Relaxed surfaces of Zr2Ge2SbTe (P4/nmm)

Miller indices refer to the conventional cell with roughly a = 3.9 Å, c = 17.1 Å. A slab's termination, or an adsorbate's site, needn't be the most stable one. Unless it was free, the lattice is the bulk crystal's, which may come from another functional.

A (001) slab (4 Ge, 2 Sb, 2 Te and 4 Zr atoms), relaxed in r2SCAN:
12
Lattice="3.7955 0 0 0 3.7955 0 0 0 30.5783" pbc="T T F"
Te 0.949 0.949 7.471
Zr 2.847 2.847 8.767
Ge 2.847 0.949 10.94
Ge 0.949 2.847 10.94
Zr 0.949 0.949 13.095
Sb 2.847 2.847 14.334
Sb 0.949 0.949 16.244
Zr 2.847 2.847 17.483
Ge 2.847 0.949 19.638
Ge 0.949 2.847 19.638
Zr 0.949 0.949 21.811
Te 2.847 2.847 23.107
